Relaxed structures from a DFT study of Cu(hfac)2 adsorbed on Al-terminated θ-CuAl2(001) precovered with 2.7 CH3 per nm²

They can include metastable forms and reference structures, such as a clean host or a free molecule. Learned potentials proposed many of the starting structures, and made any amorphous part.

A slab (Al80C5Cu30H15), relaxed in rev-vdW-DF2 with the first 60 atoms held:
130
Lattice="13.5152 0 0 0 13.5152 0 0 0 22.5" pbc="T T F"
Al 2.275 0.068 6
Al 5.474 0.428 6
Al 13.447 2.275 6
Al 3.131 2.635 6
Al 7.681 2.771 6
Al 10.88 3.131 6
Al 5.338 4.978 6
Al 8.537 5.338 6
Al 13.087 5.474 6
Al 2.771 5.834 6
Al 10.744 7.681 6
Al 0.428 8.041 6
Al 4.978 8.177 6
Al 8.177 8.537 6
Al 2.635 10.384 6
Al 5.834 10.744 6
Al 10.384 10.88 6
Al 0.068 11.24 6
Al 8.041 13.087 6
Al 11.24 13.447 6
Cu 0 0 7.218
Cu 9.461 1.352 7.218
Cu 5.406 2.703 7.218
Cu 1.352 4.055 7.218
Cu 10.812 5.406 7.218
Cu 6.758 6.758 7.218
Cu 2.703 8.109 7.218
Cu 12.164 9.461 7.218
Cu 8.109 10.812 7.218
Cu 4.055 12.164 7.218
Al 3.987 0.924 8.435
Al 7.186 1.284 8.435
Al 11.736 1.419 8.435
Al 1.419 1.779 8.435
Al 9.393 3.627 8.435
Al 12.591 3.987 8.435
Al 3.627 4.122 8.435
Al 6.826 4.482 8.435
Al 1.284 6.33 8.435
Al 4.482 6.69 8.435
Al 9.033 6.826 8.435
Al 12.232 7.186 8.435
Al 6.69 9.033 8.435
Al 9.889 9.393 8.435
Al 0.924 9.529 8.435
Al 4.122 9.889 8.435
Al 12.096 11.736 8.435
Al 1.779 12.096 8.435
Al 6.33 12.232 8.435
Al 9.529 12.591 8.435
Cu 0 0 9.653
Cu 9.461 1.352 9.653
Cu 5.406 2.703 9.653
Cu 1.352 4.055 9.653
Cu 10.812 5.406 9.653
Cu 6.758 6.758 9.653
Cu 2.703 8.109 9.653
Cu 12.164 9.461 9.653
Cu 8.109 10.812 9.653
Cu 4.055 12.164 9.653
Al 2.284 0.078 10.813
Al 5.501 0.401 10.8
Al 13.375 2.279 10.767
Al 3.13 2.62 10.821
Al 7.703 2.756 10.832
Al 5.367 4.977 10.839
Al 8.55 5.304 10.805
Al 13.078 5.472 10.836
Al 2.808 5.83 10.811
Al 10.686 7.708 10.755
Al 0.411 8.018 10.802
Al 5.027 8.241 10.755
Al 2.655 10.383 10.839
Al 0.103 11.229 10.781
Al 8.024 13.076 10.791
Al 10.826 3.123 10.874
Al 8.148 8.564 10.887
Al 5.879 10.793 10.895
Al 10.349 10.862 10.879
Al 11.227 13.462 10.864
Cu 13.494 0.021 12.12
Cu 5.427 2.696 12.134
Cu 1.352 4.063 12.127
Cu 10.812 5.361 12.127
Cu 6.803 6.756 12.122
Cu 2.704 8.111 12.121
Cu 12.127 9.458 12.113
Cu 4.086 12.141 12.148
Cu 9.477 1.38 12.172
Cu 8.086 10.759 12.212
Al 7.125 1.044 13.014
Al 12.545 3.719 12.982
Al 7.069 4.4 13.007
Al 9.17 7.01 12.977
Al 4.37 9.759 12.978
Al 12.025 11.757 12.991
Al 3.958 0.916 13.079
Al 1.45 1.767 13.065
Al 3.661 4.203 13.073
Al 1.194 6.368 13.066
Al 4.523 6.697 13.065
Al 12.198 7.195 13.084
Al 0.917 9.572 13.073
Al 1.765 12.061 13.079
Al 9.492 12.598 13.072
Al 9.646 3.553 13.531
Al 11.664 1.137 13.558
Al 6.949 8.855 13.563
Al 10.007 9.613 13.557
Al 6.248 11.975 13.552
C 11.734 0.768 15.526
C 9.769 3.644 15.524
C 7.068 8.535 15.538
C 10.277 9.903 15.522
C 6.076 11.897 15.542
H 11.322 10.175 15.74
H 12.285 13.354 15.741
H 9.351 4.612 15.844
H 7.665 7.641 15.771
H 10.791 3.564 15.92
H 6.048 8.37 15.923
H 9.631 10.7 15.921
H 5.546 11.011 15.92
H 5.524 12.793 15.871
H 10.727 0.675 15.963
H 12.249 1.593 16.043
H 9.16 2.847 15.981
H 7.072 11.929 16.012
H 10.046 8.976 16.071
H 7.498 9.388 16.08

A slab (Al80C5Cu30H15), relaxed in rev-vdW-DF2 with the first 60 atoms held:
130
Lattice="13.5152 0 0 0 13.5152 0 0 0 22.5" pbc="T T F"
Al 2.275 0.068 6
Al 5.474 0.428 6
Al 13.447 2.275 6
Al 3.131 2.635 6
Al 7.681 2.771 6
Al 10.88 3.131 6
Al 5.338 4.978 6
Al 8.537 5.338 6
Al 13.087 5.474 6
Al 2.771 5.834 6
Al 10.744 7.681 6
Al 0.428 8.041 6
Al 4.978 8.177 6
Al 8.177 8.537 6
Al 2.635 10.384 6
Al 5.834 10.744 6
Al 10.384 10.88 6
Al 0.068 11.24 6
Al 8.041 13.087 6
Al 11.24 13.447 6
Cu 0 0 7.218
Cu 9.461 1.352 7.218
Cu 5.406 2.703 7.218
Cu 1.352 4.055 7.218
Cu 10.812 5.406 7.218
Cu 6.758 6.758 7.218
Cu 2.703 8.109 7.218
Cu 12.164 9.461 7.218
Cu 8.109 10.812 7.218
Cu 4.055 12.164 7.218
Al 3.987 0.924 8.435
Al 7.186 1.284 8.435
Al 11.736 1.419 8.435
Al 1.419 1.779 8.435
Al 9.393 3.627 8.435
Al 12.591 3.987 8.435
Al 3.627 4.122 8.435
Al 6.826 4.482 8.435
Al 1.284 6.33 8.435
Al 4.482 6.69 8.435
Al 9.033 6.826 8.435
Al 12.232 7.186 8.435
Al 6.69 9.033 8.435
Al 9.889 9.393 8.435
Al 0.924 9.529 8.435
Al 4.122 9.889 8.435
Al 12.096 11.736 8.435
Al 1.779 12.096 8.435
Al 6.33 12.232 8.435
Al 9.529 12.591 8.435
Cu 0 0 9.653
Cu 9.461 1.352 9.653
Cu 5.406 2.703 9.653
Cu 1.352 4.055 9.653
Cu 10.812 5.406 9.653
Cu 6.758 6.758 9.653
Cu 2.703 8.109 9.653
Cu 12.164 9.461 9.653
Cu 8.109 10.812 9.653
Cu 4.055 12.164 9.653
Al 2.281 0.102 10.825
Al 5.482 0.426 10.806
Al 13.436 2.296 10.773
Al 7.686 2.829 10.792
Al 10.921 3.138 10.771
Al 5.305 4.981 10.769
Al 2.785 5.812 10.774
Al 10.697 7.695 10.85
Al 2.615 10.373 10.78
Al 5.828 10.708 10.804
Al 10.382 10.838 10.838
Al 0.1 11.206 10.753
Al 8.013 13.084 10.793
Al 11.24 13.419 10.818
Al 3.134 2.688 10.905
Al 8.552 5.397 10.852
Al 13.078 5.448 10.88
Al 0.43 8.045 10.868
Al 4.971 8.153 10.863
Al 8.209 8.523 10.881
Cu 0.007 0.007 12.104
Cu 9.476 1.353 12.11
Cu 5.361 2.698 12.141
Cu 1.346 4.047 12.144
Cu 2.688 8.119 12.136
Cu 12.173 9.45 12.139
Cu 8.142 10.788 12.147
Cu 4.029 12.158 12.111
Cu 10.806 5.404 12.155
Cu 6.77 6.769 12.155
Al 11.837 1.682 12.986
Al 9.338 3.58 13.038
Al 4.392 6.432 13.004
Al 12.314 7.155 13.011
Al 1.678 11.827 12.975
Al 9.614 12.627 13.032
Al 3.896 0.905 13.061
Al 7.167 1.221 13.062
Al 1.405 1.768 13.079
Al 6.78 4.433 13.054
Al 1.315 6.309 13.062
Al 6.578 9.077 13.068
Al 4.093 9.899 13.107
Al 12.156 11.765 13.051
Al 6.322 12.245 13.076
Al 12.699 4.252 13.548
Al 8.841 6.261 13.506
Al 10.102 9.93 13.489
Al 3.525 3.89 13.557
Al 0.837 9.255 13.551
C 3.437 3.673 15.542
C 12.725 4.439 15.54
C 8.928 6.507 15.476
C 0.732 9.075 15.541
C 10.062 9.651 15.456
H 9.963 6.57 15.843
H 8.379 7.392 15.823
H 10.625 8.763 15.775
H 9.038 9.577 15.849
H 3.153 2.666 15.881
H 11.713 4.248 15.935
H 13.048 5.429 15.897
H 8.461 5.619 15.932
H 0.357 8.1 15.887
H 0.067 9.857 15.943
H 10.537 10.534 15.914
H 13.401 3.683 15.972
H 4.422 3.916 15.975
H 2.707 4.39 15.952
H 1.732 9.229 15.977

A slab (Al80C5Cu30H15), relaxed in rev-vdW-DF2 with the first 60 atoms held:
130
Lattice="13.5152 0 0 0 13.5152 0 0 0 22.5" pbc="T T F"
Al 2.275 0.068 6
Al 5.474 0.428 6
Al 13.447 2.275 6
Al 3.131 2.635 6
Al 7.681 2.771 6
Al 10.88 3.131 6
Al 5.338 4.978 6
Al 8.537 5.338 6
Al 13.087 5.474 6
Al 2.771 5.834 6
Al 10.744 7.681 6
Al 0.428 8.041 6
Al 4.978 8.177 6
Al 8.177 8.537 6
Al 2.635 10.384 6
Al 5.834 10.744 6
Al 10.384 10.88 6
Al 0.068 11.24 6
Al 8.041 13.087 6
Al 11.24 13.447 6
Cu 0 0 7.218
Cu 9.461 1.352 7.218
Cu 5.406 2.703 7.218
Cu 1.352 4.055 7.218
Cu 10.812 5.406 7.218
Cu 6.758 6.758 7.218
Cu 2.703 8.109 7.218
Cu 12.164 9.461 7.218
Cu 8.109 10.812 7.218
Cu 4.055 12.164 7.218
Al 3.987 0.924 8.435
Al 7.186 1.284 8.435
Al 11.736 1.419 8.435
Al 1.419 1.779 8.435
Al 9.393 3.627 8.435
Al 12.591 3.987 8.435
Al 3.627 4.122 8.435
Al 6.826 4.482 8.435
Al 1.284 6.33 8.435
Al 4.482 6.69 8.435
Al 9.033 6.826 8.435
Al 12.232 7.186 8.435
Al 6.69 9.033 8.435
Al 9.889 9.393 8.435
Al 0.924 9.529 8.435
Al 4.122 9.889 8.435
Al 12.096 11.736 8.435
Al 1.779 12.096 8.435
Al 6.33 12.232 8.435
Al 9.529 12.591 8.435
Cu 0 0 9.653
Cu 9.461 1.352 9.653
Cu 5.406 2.703 9.653
Cu 1.352 4.055 9.653
Cu 10.812 5.406 9.653
Cu 6.758 6.758 9.653
Cu 2.703 8.109 9.653
Cu 12.164 9.461 9.653
Cu 8.109 10.812 9.653
Cu 4.055 12.164 9.653
Al 2.266 0.068 10.849
Al 5.497 0.438 10.79
Al 13.43 2.26 10.787
Al 3.135 2.635 10.848
Al 10.909 3.104 10.776
Al 5.315 4.999 10.775
Al 13.096 5.501 10.829
Al 2.794 5.844 10.781
Al 10.717 7.675 10.783
Al 8.193 8.51 10.78
Al 2.607 10.375 10.779
Al 5.817 10.708 10.822
Al 10.401 10.904 10.83
Al 0.084 11.22 10.789
Al 8.019 13.114 10.78
Al 7.679 2.757 10.877
Al 8.535 5.355 10.878
Al 0.45 8.083 10.905
Al 4.957 8.126 10.909
Al 11.253 13.487 10.901
Cu 9.46 1.342 12.146
Cu 5.418 2.694 12.14
Cu 1.354 4.044 12.121
Cu 10.795 5.404 12.133
Cu 12.174 9.438 12.144
Cu 8.109 10.811 12.111
Cu 4.055 12.181 12.12
Cu 13.498 13.507 12.149
Cu 6.757 6.771 12.153
Cu 2.704 8.11 12.162
Al 9.37 3.621 13.033
Al 12.522 3.737 12.988
Al 3.705 4.376 12.995
Al 6.838 4.487 13.037
Al 9.798 9.139 12.99
Al 1.707 11.837 12.996
Al 6.409 12.472 12.986
Al 3.945 0.949 13.086
Al 1.433 1.761 13.094
Al 1.262 6.307 13.072
Al 12.255 7.134 13.063
Al 6.662 9.071 13.063
Al 4.145 9.918 13.07
Al 12.055 11.701 13.07
Al 9.547 12.56 13.058
Al 11.65 1.167 13.544
Al 7.274 1.536 13.539
Al 8.941 6.562 13.549
Al 4.563 6.942 13.55
Al 0.838 9.277 13.552
C 11.552 1.004 15.534
C 7.359 1.712 15.529
C 8.874 6.373 15.538
C 4.64 7.117 15.539
C 0.789 9.082 15.54
H 11.136 0.05 15.889
H 8.084 0.985 15.93
H 10.929 1.82 15.935
H 7.651 2.713 15.883
H 8.574 5.374 15.89
H 5.393 6.417 15.937
H 4.893 8.127 15.894
H 0.248 8.192 15.892
H 1.82 9.03 15.927
H 12.563 1.116 15.959
H 6.372 1.474 15.959
H 9.869 6.598 15.958
H 3.663 6.837 15.966
H 8.163 7.107 15.951
H 0.311 9.973 15.98

A slab (Al80C5Cu30H15), relaxed in rev-vdW-DF2 with the first 60 atoms held:
130
Lattice="13.5152 0 0 0 13.5152 0 0 0 22.5" pbc="T T F"
Al 2.275 0.068 6
Al 5.474 0.428 6
Al 13.447 2.275 6
Al 3.131 2.635 6
Al 7.681 2.771 6
Al 10.88 3.131 6
Al 5.338 4.978 6
Al 8.537 5.338 6
Al 13.087 5.474 6
Al 2.771 5.834 6
Al 10.744 7.681 6
Al 0.428 8.041 6
Al 4.978 8.177 6
Al 8.177 8.537 6
Al 2.635 10.384 6
Al 5.834 10.744 6
Al 10.384 10.88 6
Al 0.068 11.24 6
Al 8.041 13.087 6
Al 11.24 13.447 6
Cu 0 0 7.218
Cu 9.461 1.352 7.218
Cu 5.406 2.703 7.218
Cu 1.352 4.055 7.218
Cu 10.812 5.406 7.218
Cu 6.758 6.758 7.218
Cu 2.703 8.109 7.218
Cu 12.164 9.461 7.218
Cu 8.109 10.812 7.218
Cu 4.055 12.164 7.218
Al 3.987 0.924 8.435
Al 7.186 1.284 8.435
Al 11.736 1.419 8.435
Al 1.419 1.779 8.435
Al 9.393 3.627 8.435
Al 12.591 3.987 8.435
Al 3.627 4.122 8.435
Al 6.826 4.482 8.435
Al 1.284 6.33 8.435
Al 4.482 6.69 8.435
Al 9.033 6.826 8.435
Al 12.232 7.186 8.435
Al 6.69 9.033 8.435
Al 9.889 9.393 8.435
Al 0.924 9.529 8.435
Al 4.122 9.889 8.435
Al 12.096 11.736 8.435
Al 1.779 12.096 8.435
Al 6.33 12.232 8.435
Al 9.529 12.591 8.435
Cu 0 0 9.653
Cu 9.461 1.352 9.653
Cu 5.406 2.703 9.653
Cu 1.352 4.055 9.653
Cu 10.812 5.406 9.653
Cu 6.758 6.758 9.653
Cu 2.703 8.109 9.653
Cu 12.164 9.461 9.653
Cu 8.109 10.812 9.653
Cu 4.055 12.164 9.653
Al 2.284 0.098 10.778
Al 5.463 0.409 10.822
Al 3.111 2.623 10.812
Al 7.673 2.769 10.827
Al 10.942 3.1 10.777
Al 5.316 4.989 10.808
Al 8.535 5.333 10.83
Al 13.09 5.488 10.814
Al 2.775 5.833 10.832
Al 10.722 7.713 10.778
Al 0.407 8.033 10.801
Al 4.986 8.258 10.77
Al 8.192 8.559 10.819
Al 8.005 13.067 10.809
Al 11.231 13.36 10.757
Al 13.512 2.248 10.913
Al 2.658 10.39 10.869
Al 5.847 10.799 10.879
Al 10.366 10.829 10.879
Al 0.049 11.255 10.874
Cu 0.001 0.003 12.137
Cu 9.425 1.329 12.103
Cu 5.399 2.688 12.125
Cu 10.8 5.414 12.112
Cu 6.782 6.772 12.122
Cu 2.714 8.127 12.131
Cu 8.11 10.809 12.146
Cu 1.344 4.037 12.16
Cu 12.124 9.52 12.17
Cu 4.105 12.139 12.169
Al 3.777 0.979 13.018
Al 7.088 1.043 12.997
Al 12.521 3.912 13.047
Al 9.13 7.072 12.99
Al 6.459 9.084 12.99
Al 0.929 9.595 13.019
Al 1.804 12.109 13.04
Al 9.742 12.545 12.989
Al 11.685 1.388 13.06
Al 9.362 3.619 13.063
Al 3.648 4.175 13.083
Al 6.865 4.468 13.078
Al 1.182 6.367 13.067
Al 4.496 6.689 13.075
Al 12.201 7.222 13.097
Al 1.21 1.832 13.53
Al 9.956 9.663 13.533
Al 6.28 11.962 13.529
Al 3.865 9.943 13.553
Al 12.354 11.721 13.554
C 0.965 1.914 15.513
C 9.829 9.791 15.523
C 3.49 9.907 15.522
C 12.723 11.732 15.523
C 6.369 11.874 15.523
H 2.537 9.402 15.744
H 13.439 2.051 15.839
H 8.84 9.409 15.825
H 0.178 12.197 15.756
H 7.354 12.258 15.836
H 1.563 2.748 15.917
H 12.724 10.714 15.943
H 9.936 10.811 15.918
H 6.249 10.863 15.937
H 1.345 0.983 15.964
H 10.596 9.156 15.996
H 4.292 9.358 16.042
H 3.446 10.92 15.95
H 11.941 12.309 16.044
H 5.597 12.523 15.966

A slab (Al80C15Cu31F12H17O4), relaxed in rev-vdW-DF2 with the first 60 atoms held:
159
Lattice="13.5152 0 0 0 13.5152 0 0 0 25" pbc="T T F"
Al 2.275 0.068 6
Al 5.474 0.428 6
Al 13.447 2.275 6
Al 3.131 2.635 6
Al 7.681 2.771 6
Al 10.88 3.131 6
Al 5.338 4.978 6
Al 8.537 5.338 6
Al 13.087 5.474 6
Al 2.771 5.834 6
Al 10.744 7.681 6
Al 0.428 8.041 6
Al 4.978 8.177 6
Al 8.177 8.537 6
Al 2.635 10.384 6
Al 5.834 10.744 6
Al 10.384 10.88 6
Al 0.068 11.24 6
Al 8.041 13.087 6
Al 11.24 13.447 6
Cu 0 0 7.218
Cu 9.461 1.352 7.218
Cu 5.406 2.703 7.218
Cu 1.352 4.055 7.218
Cu 10.812 5.406 7.218
Cu 6.758 6.758 7.218
Cu 2.703 8.109 7.218
Cu 12.164 9.461 7.218
Cu 8.109 10.812 7.218
Cu 4.055 12.164 7.218
Al 3.987 0.924 8.435
Al 7.186 1.284 8.435
Al 11.736 1.419 8.435
Al 1.419 1.779 8.435
Al 9.393 3.627 8.435
Al 12.591 3.987 8.435
Al 3.627 4.122 8.435
Al 6.826 4.482 8.435
Al 1.284 6.33 8.435
Al 4.482 6.69 8.435
Al 9.033 6.826 8.435
Al 12.232 7.186 8.435
Al 6.69 9.033 8.435
Al 9.889 9.393 8.435
Al 0.924 9.529 8.435
Al 4.122 9.889 8.435
Al 12.096 11.736 8.435
Al 1.779 12.096 8.435
Al 6.33 12.232 8.435
Al 9.529 12.591 8.435
Cu 0 0 9.653
Cu 9.461 1.352 9.653
Cu 5.406 2.703 9.653
Cu 1.352 4.055 9.653
Cu 10.812 5.406 9.653
Cu 6.758 6.758 9.653
Cu 2.703 8.109 9.653
Cu 12.164 9.461 9.653
Cu 8.109 10.812 9.653
Cu 4.055 12.164 9.653
Al 2.325 0.164 10.662
Al 13.371 2.301 10.771
Al 3.172 2.689 10.84
Al 7.705 2.811 10.78
Al 2.844 5.788 10.801
Al 10.731 7.663 10.822
Al 0.416 7.997 10.84
Al 8.198 8.522 10.784
Al 2.549 10.436 10.805
Al 5.854 10.695 10.848
Al 10.411 10.871 10.834
Al 8.028 13.097 10.807
Al 11.233 13.421 10.793
Al 5.452 0.452 10.886
Al 10.819 3.162 10.891
Al 5.382 4.947 10.88
Al 8.58 5.367 10.893
Al 13.055 5.4 10.882
Al 5.027 8.146 10.905
Al 0.03 11.252 10.933
Cu 13.484 -0.001 12.078
Cu 9.477 1.35 12.094
Cu 1.322 3.993 12.09
Cu 2.717 8.128 12.087
Cu 8.15 10.792 12.113
Cu 4.103 12.165 12.121
Cu 5.359 2.686 12.19
Cu 10.796 5.345 12.208
Cu 6.822 6.729 12.178
Cu 12.241 9.482 12.196
Al 1.634 1.642 12.866
Al 11.811 1.571 12.973
Al 7.073 4.33 13.036
Al 1.295 6.236 13.046
Al 9.929 9.197 13.032
Al 4.216 9.887 12.996
Al 1.866 12.296 13.018
Al 7.234 1.281 13.075
Al 4.561 6.439 13.132
Al 12.294 7.125 13.056
Al 6.45 12.298 13.058
Al 9.704 12.55 13.054
Al 7.279 8.841 13.39
Al 0.95 9.417 13.366
Al 3.419 3.707 13.488
Al 12.71 4.174 13.528
Al 12.196 11.759 13.451
Al 4.23 0.771 13.556
Al 9.634 3.421 13.591
Al 9.003 6.511 13.578
O 1.252 11.107 14.303
Cu 2.803 7.785 14.461
O 4.768 9.498 14.626
O 4.471 6.617 14.961
O 0.921 8.589 15.011
C 6.089 9.224 15.086
C 0.022 11.445 15.07
F 6.467 11.622 15.227
F 0.933 0.16 15.327
C 4.387 0.496 15.528
C 9.731 2.947 15.535
C 3.086 3.685 15.452
C 12.994 4.183 15.504
C 9.204 6.392 15.562
H 2.251 3.008 15.683
H 10.507 2.199 15.755
H 8.754 2.512 15.808
H 13.225 3.153 15.825
H 2.815 4.692 15.8
H 0.309 4.832 15.814
H 10.226 6.06 15.798
H 4.338 12.938 15.768
H 5.322 0.899 15.948
C 5.438 6.905 15.881
C 6.555 10.4 15.928
H 3.546 0.992 16.034
H 3.969 3.356 16.013
H 12.09 4.506 16.038
H 8.5 5.702 16.044
H 9.077 7.392 16.005
C 6.176 8.024 15.953
C 0.124 9.097 15.986
C 13.148 10.346 15.992
C 0.331 12.633 15.982
H 9.898 3.816 16.185
F 6.034 4.635 16.253
F 7.849 10.287 16.299
F 12.395 7.136 16.446
F 12.699 13.114 16.522
H 6.931 8.05 16.739
H 12.445 10.618 16.781
C 5.643 5.793 16.882
C 13.232 8.066 17.004
F 5.824 10.609 17.038
F 1.166 12.329 17.005
F 0.794 7.384 17.467
F 4.503 5.508 17.553
F 6.592 6.076 17.799
F 12.584 8.597 18.06

A slab (Al80C15Cu31F12H17O4), relaxed in rev-vdW-DF2 with the first 60 atoms held:
159
Lattice="13.5152 0 0 0 13.5152 0 0 0 25" pbc="T T F"
Al 2.275 0.068 6
Al 5.474 0.428 6
Al 13.447 2.275 6
Al 3.131 2.635 6
Al 7.681 2.771 6
Al 10.88 3.131 6
Al 5.338 4.978 6
Al 8.537 5.338 6
Al 13.087 5.474 6
Al 2.771 5.834 6
Al 10.744 7.681 6
Al 0.428 8.041 6
Al 4.978 8.177 6
Al 8.177 8.537 6
Al 2.635 10.384 6
Al 5.834 10.744 6
Al 10.384 10.88 6
Al 0.068 11.24 6
Al 8.041 13.087 6
Al 11.24 13.447 6
Cu 0 0 7.218
Cu 9.461 1.352 7.218
Cu 5.406 2.703 7.218
Cu 1.352 4.055 7.218
Cu 10.812 5.406 7.218
Cu 6.758 6.758 7.218
Cu 2.703 8.109 7.218
Cu 12.164 9.461 7.218
Cu 8.109 10.812 7.218
Cu 4.055 12.164 7.218
Al 3.987 0.924 8.435
Al 7.186 1.284 8.435
Al 11.736 1.419 8.435
Al 1.419 1.779 8.435
Al 9.393 3.627 8.435
Al 12.591 3.987 8.435
Al 3.627 4.122 8.435
Al 6.826 4.482 8.435
Al 1.284 6.33 8.435
Al 4.482 6.69 8.435
Al 9.033 6.826 8.435
Al 12.232 7.186 8.435
Al 6.69 9.033 8.435
Al 9.889 9.393 8.435
Al 0.924 9.529 8.435
Al 4.122 9.889 8.435
Al 12.096 11.736 8.435
Al 1.779 12.096 8.435
Al 6.33 12.232 8.435
Al 9.529 12.591 8.435
Cu 0 0 9.653
Cu 9.461 1.352 9.653
Cu 5.406 2.703 9.653
Cu 1.352 4.055 9.653
Cu 10.812 5.406 9.653
Cu 6.758 6.758 9.653
Cu 2.703 8.109 9.653
Cu 12.164 9.461 9.653
Cu 8.109 10.812 9.653
Cu 4.055 12.164 9.653
Al 13.139 5.58 10.657
Al 5.484 0.421 10.791
Al 13.357 2.332 10.801
Al 7.704 2.775 10.83
Al 5.317 4.995 10.777
Al 8.527 5.326 10.816
Al 10.71 7.697 10.804
Al 8.19 8.539 10.76
Al 2.653 10.359 10.843
Al 0.131 11.202 10.809
Al 8.015 13.089 10.81
Al 11.233 13.42 10.847
Al 2.32 0.044 10.913
Al 3.151 2.601 10.861
Al 10.835 3.159 10.936
Al 2.755 5.859 10.858
Al 0.485 8.106 10.863
Al 4.955 8.131 10.904
Al 5.852 10.74 10.884
Al 10.376 10.821 10.871
Cu 0.014 0.034 12.092
Cu 5.435 2.692 12.11
Cu 1.392 4.063 12.107
Cu 10.763 5.43 12.093
Cu 6.732 6.724 12.099
Cu 12.145 9.403 12.106
Cu 8.124 10.81 12.136
Cu 9.534 1.385 12.189
Cu 2.692 8.052 12.231
Cu 4.111 12.151 12.181
Al 12.469 7.044 12.872
Al 7.227 1.111 13.038
Al 1.515 1.799 13.012
Al 12.67 4.193 13.016
Al 3.791 4.356 12.963
Al 9.045 7.025 13.001
Al 9.601 12.549 13.048
Al 6.976 4.438 13.062
Al 6.747 8.992 13.064
Al 4.216 9.823 13.077
Al 12.111 11.648 13.057
Al 1.839 11.843 13.137
Al 4.585 0.746 13.405
Al 11.756 1.323 13.367
Al 9.476 3.663 13.443
Al 0.743 9.101 13.511
Al 9.977 9.605 13.519
Al 1.557 6.146 13.573
Al 4.644 6.894 13.581
Al 6.329 11.956 13.567
O 12.049 3.012 14.306
Cu 0.086 13.227 14.467
O 2.085 1.419 14.635
O 11.691 0.486 15.005
O 1.734 12.058 14.966
C 3.401 1.126 15.098
C 10.813 3.35 15.065
F 3.799 3.506 15.308
F 11.692 5.591 15.333
C 1.579 5.799 15.54
C 4.994 7.089 15.542
C 0.357 9.059 15.468
C 10.167 9.553 15.503
C 6.499 11.59 15.524
H 1.484 4.716 15.718
H 6.005 7.484 15.732
H 13.015 8.4 15.666
H 7.478 11.128 15.722
H 10.563 8.561 15.777
H 0.097 10.069 15.818
H 10.841 10.317 15.915
H 5.724 10.916 15.916
C 2.713 12.327 15.88
C 3.476 13.43 15.948
C 10.878 0.994 15.967
C 10.404 2.25 15.975
C 3.883 2.288 15.96
C 11.111 4.535 15.983
H 2.493 6.148 16.04
H 4.925 6.099 16.021
H 0.72 6.298 16.01
H 4.274 7.758 16.035
H 9.184 9.663 15.988
H 1.214 8.703 16.052
H 6.462 12.532 16.095
F 3.263 10.046 16.229
F 5.184 2.138 16.32
F 9.552 12.587 16.353
F 9.96 4.994 16.533
H 4.241 13.436 16.725
H 9.687 2.522 16.75
C 2.903 11.209 16.873
F 11.956 4.232 16.998
C 10.415 13.47 16.952
F 3.165 2.45 17.094
F 11.455 12.734 17.415
F 1.764 10.94 17.551
F 3.867 11.462 17.782
F 9.767 0.482 18.008
